Relaxed structures from a DFT study of an N vacancy near the interface of pseudomorphic Al0.25Ga0.75N on GaN(0001)

They can include metastable forms and reference structures, such as a clean host or a free molecule. Learned potentials proposed many of the starting structures, and made any amorphous part.

A periodic cell (Al40Ga280N319, charge +1), relaxed in HSE06:
639
Lattice="12.7344 11.0283 0 -12.7344 11.0283 0 0 0 25.7721" pbc="T T T"
N 0.001 1.842 0.709
N -4.778 4.598 0.709
N -1.591 4.598 0.709
N 1.591 4.594 0.708
N 4.781 4.589 0.706
N -6.367 7.358 0.662
N -3.186 7.361 0.706
N 0 7.353 0.665
N 3.185 7.352 0.709
N 6.367 7.351 0.665
N -11.141 10.109 0.708
N -7.963 10.108 0.705
N -4.774 10.124 0.686
N -1.592 10.11 0.709
N 1.594 10.108 0.709
N 4.773 10.108 0.709
N 7.96 10.109 0.71
N 11.14 10.109 0.709
N -9.547 12.866 0.662
N -6.354 12.861 0.686
N -3.184 12.866 0.66
N -0.001 12.869 0.709
N 3.183 12.867 0.665
N 6.367 12.87 0.709
N 9.551 12.868 0.665
N -4.776 15.623 0.709
N -1.59 15.622 0.709
N 1.589 15.623 0.71
N 4.777 15.625 0.709
N -3.184 18.383 0.71
N -0.001 18.381 0.665
N 3.183 18.383 0.708
Ga -3.184 3.672 1.335
Ga -0.001 3.678 1.347
Ga 3.182 3.671 1.335
Ga -4.781 6.436 1.335
Ga -1.587 6.437 1.335
Ga 1.588 6.435 1.335
Ga 4.781 6.436 1.335
Ga -9.556 9.189 1.349
Ga -6.374 9.185 1.332
Ga -3.18 9.191 1.345
Ga 0.005 9.182 1.338
Ga 3.186 9.189 1.348
Ga 6.367 9.186 1.335
Ga 9.55 9.193 1.348
Ga -7.968 11.946 1.332
Ga -1.582 11.942 1.347
Ga 1.602 11.949 1.337
Ga -11.14 11.95 1.335
Ga -4.771 11.951 1.343
Ga 4.772 11.95 1.335
Ga 7.964 11.951 1.335
Ga 11.137 11.952 1.335
Ga -6.365 14.708 1.345
Ga -3.184 14.715 1.347
Ga 3.185 14.7 1.336
Ga 6.367 14.705 1.348
Ga -4.781 17.471 1.338
Ga -1.587 17.469 1.338
Ga 1.586 17.465 1.336
Ga 4.778 17.465 1.335
Ga -0.002 20.215 1.335
Ga 0.003 14.706 1.352
N -3.184 3.676 3.29
N 0 3.678 3.298
N 3.184 3.674 3.289
N -4.778 6.437 3.289
N -1.591 6.437 3.289
N 1.589 6.435 3.29
N 4.778 6.433 3.289
N -9.55 9.192 3.298
N -6.364 9.193 3.283
N -3.187 9.195 3.292
N -0.001 9.19 3.291
N 3.183 9.19 3.299
N 6.367 9.188 3.291
N 9.55 9.19 3.299
N -11.139 11.949 3.289
N -1.595 11.95 3.291
N 1.593 11.949 3.291
N 4.773 11.949 3.291
N 7.961 11.949 3.29
N 11.141 11.949 3.29
N -7.957 11.951 3.283
N -4.772 11.95 3.286
N -6.366 14.701 3.292
N -3.183 14.701 3.291
N 0 14.705 3.299
N 3.183 14.703 3.291
N 6.367 14.706 3.298
N -4.777 17.461 3.291
N -1.59 17.462 3.291
N 1.59 17.463 3.291
N 4.778 17.465 3.29
N 0 20.217 3.291
Ga -0.001 1.838 3.929
Ga -4.775 4.596 3.93
Ga -1.594 4.597 3.929
Ga 1.592 4.596 3.93
Ga 4.774 4.595 3.929
Ga -6.367 7.353 3.932
Ga -3.185 7.352 3.929
Ga 0 7.352 3.934
Ga 3.183 7.351 3.93
Ga 6.366 7.353 3.934
Ga -11.144 10.111 3.93
Ga -7.958 10.111 3.929
Ga -4.776 10.11 3.933
Ga -1.591 10.109 3.932
Ga 1.592 10.11 3.931
Ga 4.776 10.11 3.93
Ga 7.958 10.111 3.93
Ga 11.143 10.111 3.93
Ga -9.551 12.867 3.932
Ga -6.368 12.866 3.933
Ga -3.182 12.868 3.939
Ga 0.003 12.867 3.934
Ga 3.185 12.867 3.934
Ga 6.367 12.866 3.93
Ga 9.55 12.867 3.933
Ga -4.776 15.625 3.932
Ga -1.59 15.626 3.934
Ga 1.594 15.625 3.931
Ga 4.775 15.625 3.93
Ga -3.184 18.381 3.932
Ga 0 18.382 3.934
Ga 3.183 18.38 3.931
N 0 1.839 5.885
N -4.776 4.597 5.885
N -1.592 4.597 5.884
N 1.593 4.596 5.885
N 4.776 4.594 5.883
N -6.368 7.355 5.885
N -3.184 7.355 5.883
N -0.001 7.353 5.887
N 3.184 7.352 5.885
N 6.367 7.352 5.887
N -11.143 10.11 5.885
N -7.958 10.111 5.882
N -4.776 10.111 5.884
N -1.593 10.11 5.884
N 1.59 10.11 5.886
N 4.775 10.11 5.885
N 7.958 10.11 5.885
N 11.143 10.11 5.885
N -9.549 12.866 5.885
N -6.366 12.866 5.884
N -3.184 12.866 5.888
N -0.001 12.866 5.886
N 3.183 12.867 5.887
N 6.366 12.867 5.885
N 9.55 12.867 5.886
N -4.776 15.623 5.885
N -1.593 15.623 5.886
N 1.591 15.624 5.886
N 4.774 15.625 5.885
N -3.184 18.38 5.886
N -0.001 18.381 5.887
N 3.183 18.381 5.885
Ga -3.184 3.678 6.523
Ga -0.001 3.677 6.523
Ga 3.184 3.677 6.523
Ga -4.776 6.434 6.523
Ga -1.593 6.434 6.523
Ga 1.592 6.433 6.524
Ga 4.775 6.433 6.524
Ga -9.551 9.191 6.523
Ga -6.368 9.192 6.525
Ga -3.184 9.191 6.525
Ga 0 9.191 6.524
Ga 3.183 9.19 6.524
Ga 6.367 9.191 6.524
Ga 9.55 9.191 6.524
Ga -11.143 11.948 6.523
Ga -7.959 11.947 6.525
Ga -4.776 11.948 6.527
Ga -1.591 11.947 6.526
Ga 1.592 11.947 6.525
Ga 4.775 11.948 6.524
Ga 7.958 11.948 6.523
Ga 11.142 11.948 6.523
Ga -6.368 14.705 6.526
Ga -3.184 14.706 6.526
Ga 0 14.705 6.526
Ga 3.183 14.706 6.524
Ga 6.367 14.705 6.523
Ga -4.776 17.462 6.525
Ga -1.593 17.462 6.525
Ga 1.592 17.462 6.524
Ga 4.775 17.462 6.523
Ga -0.001 20.22 6.524
N -3.185 3.677 8.478
N -0.001 3.677 8.48
N 3.183 3.676 8.478
N -4.776 6.435 8.478
N -1.593 6.434 8.478
N 1.591 6.434 8.478
N 4.774 6.433 8.478
N -9.551 9.191 8.48
N -6.368 9.192 8.478
N -3.185 9.192 8.481
N -0.002 9.191 8.479
N 3.182 9.19 8.481
N 6.366 9.19 8.479
N 9.55 9.19 8.481
N -11.143 11.948 8.478
N -7.959 11.948 8.478
N -4.776 11.948 8.48
N -1.593 11.948 8.48
N 1.59 11.948 8.479
N 4.774 11.947 8.478
N 7.958 11.947 8.478
N 11.142 11.948 8.478
N -6.368 14.704 8.481
N -3.185 14.704 8.48
N -0.001 14.704 8.482
N 3.183 14.705 8.479
N 6.366 14.705 8.48
N -4.776 17.461 8.479
N -1.593 17.461 8.479
N 1.591 17.462 8.479
N 4.775 17.462 8.478
N 0 20.219 8.479
Ga -0.001 1.837 9.116
Ga -4.775 4.596 9.116
Ga -1.594 4.596 9.116
Ga 1.592 4.596 9.116
Ga 4.773 4.596 9.118
Ga -6.368 7.353 9.115
Ga -3.185 7.351 9.117
Ga -0.001 7.353 9.114
Ga 3.183 7.351 9.117
Ga 6.366 7.352 9.114
Ga -11.144 10.111 9.116
Ga -7.959 10.11 9.118
Ga -4.777 10.11 9.119
Ga -1.592 10.11 9.119
Ga 1.59 10.11 9.117
Ga 4.776 10.11 9.117
Ga 7.957 10.11 9.116
Ga 11.143 10.11 9.116
Ga -9.552 12.867 9.114
Ga -6.368 12.865 9.119
Ga -3.184 12.867 9.117
Ga -0.001 12.865 9.118
Ga 3.183 12.867 9.114
Ga 6.366 12.865 9.116
Ga 9.55 12.867 9.113
Ga -4.775 15.624 9.119
Ga -1.594 15.624 9.118
Ga 1.592 15.624 9.117
Ga 4.774 15.625 9.116
Ga -3.185 18.379 9.117
Ga -0.001 18.381 9.115
Ga 3.183 18.38 9.117
N -0.001 1.836 11.073
N -4.774 4.597 11.073
N -1.595 4.597 11.073
N 1.593 4.597 11.074
N 4.772 4.596 11.075
N 3.183 7.349 11.074
N -6.368 7.353 11.069
N -3.185 7.35 11.075
N -0.001 7.353 11.069
N 6.366 7.352 11.069
N -11.146 10.111 11.074
N -7.958 10.111 11.075
N -4.779 10.111 11.076
N -1.591 10.111 11.076
N 1.588 10.111 11.075
N 4.776 10.111 11.074
N 7.955 10.111 11.073
N 11.144 10.111 11.073
N -9.551 12.866 11.069
N -6.368 12.864 11.076
N -3.185 12.866 11.071
N -0.002 12.864 11.075
N 3.182 12.866 11.069
N 6.366 12.864 11.073
N 9.55 12.867 11.068
N -4.774 15.624 11.076
N -1.596 15.624 11.075
N 1.592 15.625 11.075
N 4.772 15.625 11.073
N -3.185 18.377 11.074
N -0.002 18.38 11.069
N 3.182 18.378 11.074
Ga -3.185 3.674 11.711
Ga -0.001 3.676 11.7
Ga 3.182 3.674 11.712
Ga -4.779 6.435 11.712
Ga -1.591 6.434 11.712
Ga 1.589 6.434 11.712
Ga 4.776 6.434 11.712
Ga -9.552 9.19 11.701
Ga -6.369 9.188 11.713
Ga -3.185 9.19 11.702
Ga -0.001 9.188 11.713
Ga 3.183 9.19 11.7
Ga 6.366 9.188 11.712
Ga 9.549 9.191 11.7
Ga -11.142 11.949 11.712
Ga -7.962 11.949 11.713
Ga -4.775 11.949 11.714
Ga -1.595 11.948 11.714
Ga 1.592 11.948 11.713
Ga 4.772 11.949 11.711
Ga 7.96 11.949 11.711
Ga 11.139 11.949 11.711
Ga -6.368 14.704 11.702
Ga -3.185 14.702 11.714
Ga -0.001 14.704 11.702
Ga 3.182 14.702 11.712
Ga 6.366 14.705 11.7
Ga -4.779 17.463 11.713
Ga -1.591 17.463 11.713
Ga 1.588 17.463 11.712
Ga 4.776 17.463 11.712
Ga -0.001 20.216 11.711
N -0.002 3.676 13.649
N 3.182 9.19 13.65
N 9.549 9.19 13.649
N 6.366 14.705 13.649
N -3.185 3.642 13.673
N 3.182 3.641 13.674
N -4.807 6.451 13.674
N -1.564 6.451 13.674
N 1.56 6.451 13.674
N 4.804 6.45 13.674
N -9.552 9.19 13.65
N -6.369 9.156 13.676
N -3.185 9.191 13.653
N -0.002 9.156 13.675
N 6.365 9.155 13.673
N -11.114 11.965 13.674
N -7.99 11.965 13.676
N -4.747 11.965 13.678
N -1.624 11.965 13.677
N 1.62 11.965 13.675
N 4.743 11.965 13.673
N 7.988 11.965 13.673
N 11.111 11.965 13.673
N -6.368 14.704 13.653
N -3.185 14.669 13.677
N -0.002 14.704 13.652
N 3.182 14.669 13.674
N -4.807 17.478 13.675
N -1.563 17.478 13.675
N 1.56 17.479 13.674
N 4.804 17.479 13.674
N -0.002 20.183 13.673
Ga -0.002 1.84 14.288
Ga -4.779 4.594 14.288
Ga -1.592 4.594 14.288
Ga 1.588 4.594 14.288
Ga 4.775 4.594 14.29
Al -6.369 7.352 14.275
Ga -3.185 7.354 14.29
Al -0.002 7.352 14.275
Ga 3.182 7.354 14.289
Al 6.365 7.352 14.275
Ga -11.143 10.108 14.288
Ga -7.963 10.108 14.289
Ga -4.776 10.108 14.29
Ga -1.595 10.109 14.291
Ga 1.592 10.108 14.289
Ga 4.772 10.108 14.288
Ga 7.959 10.108 14.288
Ga 11.139 10.108 14.288
Al -9.553 12.866 14.275
Ga -6.369 12.868 14.29
Al -3.185 12.866 14.278
Ga -0.002 12.868 14.291
Al 3.182 12.866 14.275
Ga 6.366 12.868 14.288
Al 9.549 12.866 14.274
Ga -4.778 15.622 14.291
Ga -1.592 15.622 14.291
Ga 1.589 15.622 14.289
Ga 4.775 15.622 14.288
Ga -3.185 18.382 14.289
Al -0.002 18.38 14.275
Ga 3.182 18.382 14.288
N -0.002 1.873 16.246
N -4.808 4.578 16.246
N -1.563 4.578 16.247
N 1.56 4.577 16.247
N 4.805 4.577 16.249
N -6.369 7.352 16.173
N -3.186 7.388 16.249
N -0.002 7.352 16.172
N 3.182 7.387 16.247
N 6.365 7.351 16.172
N -11.115 10.091 16.246
N -7.992 10.091 16.249
N 1.62 10.091 16.248
N 4.743 10.091 16.246
N 7.987 10.092 16.246
N 11.11 10.092 16.246
N -9.553 12.866 16.173
N -3.186 12.865 16.177
N 3.181 12.866 16.171
N 6.365 12.901 16.246
N 9.549 12.866 16.17
N 1.559 15.605 16.247
N 4.804 15.606 16.246
N -3.186 18.415 16.247
N -0.002 18.38 16.171
N 3.181 18.415 16.246
N -4.747 10.092 16.252
N -1.625 10.092 16.252
N -6.369 12.9 16.252
N -0.003 12.9 16.251
N -4.807 15.604 16.252
N -1.565 15.604 16.251
Ga -3.185 3.667 16.847
Al -0.002 3.676 16.843
Ga 3.181 3.668 16.847
Ga -4.784 6.436 16.847
Ga -1.586 6.437 16.847
Ga 1.583 6.437 16.847
Ga 4.781 6.438 16.847
Al -9.555 9.189 16.842
Ga -6.37 9.18 16.847
Al -3.185 9.189 16.845
Ga -0.001 9.181 16.847
Al 3.183 9.19 16.843
Ga 6.366 9.182 16.847
Al 9.549 9.191 16.843
Ga -11.139 11.951 16.846
Ga -7.97 11.951 16.847
Ga -4.77 11.951 16.848
Ga 1.598 11.951 16.848
Ga 4.767 11.951 16.847
Ga 7.964 11.951 16.847
Ga 11.133 11.952 16.847
Al -6.37 14.705 16.845
Al -0.001 14.704 16.844
Ga 3.182 14.695 16.847
Al 6.365 14.704 16.843
Ga -4.784 17.467 16.847
Ga -1.587 17.466 16.847
Ga 1.582 17.465 16.847
Ga 4.78 17.464 16.846
Ga -0.003 20.21 16.846
Ga -1.601 11.952 16.852
Ga -3.185 14.695 16.852
N -0.002 3.676 18.737
N -9.555 9.189 18.737
N -3.187 9.191 18.744
N 3.182 9.19 18.738
N 9.548 9.19 18.737
N -6.369 14.702 18.744
N -0.002 14.704 18.74
N 6.365 14.704 18.737
N -3.185 3.639 18.806
N 3.182 3.638 18.808
N -4.81 6.452 18.807
N -1.562 6.453 18.808
N 1.558 6.452 18.807
N 4.806 6.451 18.808
N -6.37 9.152 18.811
N -0.002 9.153 18.808
N 6.365 9.152 18.806
N -11.113 11.966 18.806
N -7.994 11.966 18.811
N -4.747 11.965 18.816
N -1.63 11.967 18.818
N 1.622 11.965 18.808
N 4.741 11.966 18.806
N 7.99 11.966 18.806
N 11.108 11.966 18.806
N -3.186 14.662 18.818
N 3.181 14.666 18.806
N -4.81 17.479 18.808
N -1.562 17.479 18.808
N 1.556 17.479 18.806
N 4.805 17.48 18.806
N -0.003 20.18 18.806
Ga -0.004 1.846 19.407
Ga -4.784 4.589 19.407
Ga -1.588 4.59 19.408
Ga 1.582 4.592 19.407
Ga 4.777 4.593 19.407
Al -6.37 7.348 19.405
Ga -3.186 7.356 19.407
Al -0.001 7.351 19.407
Ga 3.182 7.36 19.408
Al 6.365 7.353 19.407
Ga -11.141 10.105 19.406
Ga -7.973 10.102 19.403
Ga -4.773 10.103 19.4
Ga -1.598 10.103 19.406
Ga 1.599 10.104 19.407
Ga 4.768 10.105 19.408
Ga 7.963 10.106 19.408
Ga 11.133 10.106 19.407
Al -9.557 12.867 19.405
Ga -6.373 12.873 19.4
Al -3.19 12.863 19.413
Ga 0.001 12.875 19.407
Al 3.183 12.866 19.407
Ga 6.366 12.873 19.408
Al 9.548 12.866 19.407
Ga -4.784 15.623 19.407
Ga -1.585 15.621 19.407
Ga 1.585 15.619 19.407
Ga 4.78 15.618 19.407
Ga -3.186 18.39 19.407
Al -0.002 18.381 19.406
Ga 3.18 18.386 19.406
N -6.37 7.351 21.297
N -0.002 7.352 21.298
N 6.366 7.351 21.298
N -9.554 12.866 21.297
N -3.201 12.857 21.331
N 3.182 12.866 21.298
N 9.549 12.867 21.297
N -0.002 18.38 21.297
N -0.003 1.877 21.367
N -4.81 4.577 21.367
N -1.562 4.579 21.368
N 1.558 4.576 21.367
N 4.809 4.572 21.37
N -3.187 7.394 21.37
N 3.183 7.388 21.368
N -11.114 10.091 21.366
N -7.998 10.088 21.365
N -4.751 10.092 21.382
N -1.626 10.09 21.37
N 1.623 10.089 21.368
N 4.742 10.09 21.367
N 7.989 10.091 21.367
N 11.107 10.091 21.367
N -6.371 12.897 21.382
N -0.004 12.903 21.37
N 6.366 12.904 21.367
N -4.809 15.604 21.37
N -1.562 15.602 21.37
N 1.557 15.603 21.368
N 4.806 15.604 21.367
N -3.186 18.418 21.368
N 3.18 18.416 21.366
Ga -3.185 3.667 21.969
Al -0.003 3.677 21.97
Ga 3.18 3.668 21.967
Ga -4.785 6.435 21.967
Ga -1.586 6.437 21.968
Ga 1.583 6.437 21.969
Ga 4.782 6.438 21.968
Al -9.56 9.186 21.968
Ga -6.384 9.173 21.96
Al -3.181 9.189 21.966
Ga 0.003 9.179 21.968
Al 3.185 9.189 21.97
Ga 6.366 9.183 21.969
Al 9.548 9.192 21.97
Ga -7.983 11.943 21.96
Ga -4.789 11.94 21.954
Ga -1.592 11.945 21.962
Ga 1.603 11.949 21.966
Ga -11.143 11.951 21.967
Ga 4.768 11.951 21.969
Ga 7.965 11.952 21.969
Ga 11.132 11.952 21.969
Al -6.367 14.708 21.966
Ga -3.186 14.706 21.962
Al 0.001 14.705 21.97
Ga 3.183 14.695 21.969
Al 6.366 14.704 21.97
Ga -4.785 17.471 21.968
Ga -1.586 17.47 21.966
Ga 1.582 17.465 21.968
Ga 4.778 17.462 21.967
Ga -0.005 20.21 21.968
N -3.185 3.639 23.927
N 3.185 3.634 23.925
N -0.001 3.679 23.864
N 4.814 6.445 23.926
N -4.812 6.458 23.925
N -1.563 6.462 23.926
N 1.556 6.453 23.926
N 6.367 9.148 23.927
N -9.556 9.189 23.862
N -6.374 9.156 23.92
N -3.194 9.215 23.863
N -0.003 9.153 23.927
N 3.184 9.187 23.864
N 9.549 9.19 23.864
N -11.108 11.967 23.925
N -7.993 11.96 23.92
N -1.623 11.964 23.924
N 1.63 11.964 23.925
N 4.742 11.966 23.926
N 7.993 11.968 23.927
N 11.107 11.968 23.926
N -6.352 14.684 23.863
N -3.185 14.669 23.924
N -0.001 14.704 23.865
N 3.183 14.665 23.927
N 6.367 14.706 23.864
N -4.81 17.477 23.927
N -1.559 17.485 23.925
N 1.555 17.481 23.926
N 4.808 17.484 23.925
N -0.002 20.18 23.926
Ga -0.003 1.845 24.529
Ga -4.781 4.592 24.529
Ga -1.59 4.595 24.529
Ga 1.585 4.594 24.529
Ga 4.774 4.59 24.53
Al -6.37 7.345 24.539
Ga -3.189 7.355 24.53
Al 0 7.352 24.539
Ga 3.184 7.354 24.529
Al 6.367 7.353 24.539
Ga -11.144 10.107 24.529
Ga -7.978 10.1 24.53
Ga -4.79 10.09 24.52
Ga -1.59 10.102 24.536
Ga 1.6 10.103 24.53
Ga 4.772 10.106 24.529
Ga 7.962 10.108 24.529
Ga 11.136 10.109 24.529
Al -9.56 12.869 24.539
Ga -6.391 12.865 24.52
Ga 0.026 12.877 24.533
Al 3.189 12.866 24.539
Ga 6.368 12.872 24.529
Al 9.55 12.867 24.538
Ga -4.781 15.629 24.536
Ga -1.57 15.641 24.533
Ga 1.593 15.624 24.53
Ga 4.78 15.621 24.529
Ga -3.185 18.39 24.531
Al 0.001 18.385 24.539
Ga 3.18 18.384 24.529
Al -3.06 12.938 24.581
